Relaxed surfaces of HfMoGe (Pnma)

Miller indices refer to the conventional cell with roughly a = 7.0 Å, b = 3.5 Å, c = 8.3 Å. A slab's termination, or an adsorbate's site, needn't be the most stable one. Unless it was free, the lattice is the bulk crystal's, which may come from another functional.

A (101) slab (8 Ge, 8 Hf and 8 Mo atoms), relaxed in RPBE:
24
Lattice="3.5711 0 0 0 10.9677 0 0 0 24.5749" pbc="T T F"
Ge 0.893 8.345 7.388
Hf 2.678 10.43 7.778
Hf 0.893 5.548 8.209
Mo 2.678 3.116 8.665
Ge 0.893 1.231 8.819
Mo 2.678 7.651 9.229
Mo 0.893 9.708 9.926
Ge 2.678 5.234 10.282
Mo 0.893 3.369 10.549
Hf 2.678 0.859 11.083
Hf 0.893 6.797 11.623
Ge 2.678 8.945 11.671
Ge 0.893 2.022 12.904
Hf 2.678 4.171 12.952
Hf 0.893 10.109 13.492
Mo 2.678 7.599 14.025
Ge 0.893 5.734 14.293
Mo 2.678 1.26 14.648
Mo 0.893 3.317 15.346
Ge 2.678 9.736 15.756
Mo 0.893 7.851 15.91
Hf 2.678 5.419 16.366
Hf 0.893 0.538 16.796
Ge 2.678 2.623 17.187

A (101) slab with O added as an adsorbate (16 Ge, 16 Hf, 16 Mo and 1 O atoms), relaxed in RPBE with the first 24 atoms held:
49
Lattice="7.1423 0 0 0 10.9677 0 0 0 24.5749" pbc="T T F"
Ge 0.893 8.345 6.138
Ge 4.464 8.345 6.138
Hf 2.678 10.43 6.528
Hf 6.25 10.43 6.528
Hf 0.893 5.548 6.959
Hf 4.464 5.548 6.959
Mo 2.678 3.116 7.415
Mo 6.25 3.116 7.415
Ge 0.893 1.231 7.569
Ge 4.464 1.231 7.569
Mo 2.678 7.651 7.979
Mo 6.25 7.651 7.979
Mo 0.893 9.708 8.676
Mo 4.464 9.708 8.676
Ge 2.678 5.234 9.032
Ge 6.25 5.234 9.032
Mo 0.893 3.369 9.299
Mo 4.464 3.369 9.299
Hf 2.678 0.859 9.833
Hf 6.25 0.859 9.833
Hf 0.893 6.797 10.373
Hf 4.464 6.797 10.373
Ge 2.678 8.945 10.421
Ge 6.25 8.945 10.421
Ge 0.893 2.033 11.64
Ge 4.464 2.024 11.641
Hf 2.69 4.173 11.703
Hf 6.238 4.173 11.702
Hf 0.893 10.125 12.218
Hf 4.464 10.116 12.226
Mo 2.697 7.612 12.792
Mo 6.231 7.612 12.792
Ge 0.893 5.76 12.993
Ge 4.464 5.73 13.116
Mo 2.68 1.275 13.387
Mo 6.248 1.275 13.387
Mo 0.893 3.346 14.065
Mo 4.464 3.299 14.081
Ge 2.67 9.767 14.471
Ge 6.258 9.766 14.471
Mo 0.893 7.914 14.703
Mo 4.464 7.896 14.662
Hf 2.571 5.445 15.205
Hf 6.357 5.445 15.205
Hf 4.464 0.54 15.535
Hf 0.893 0.569 15.531
Ge 2.689 2.642 15.921
Ge 6.239 2.642 15.921
O 0.893 6.311 16.12
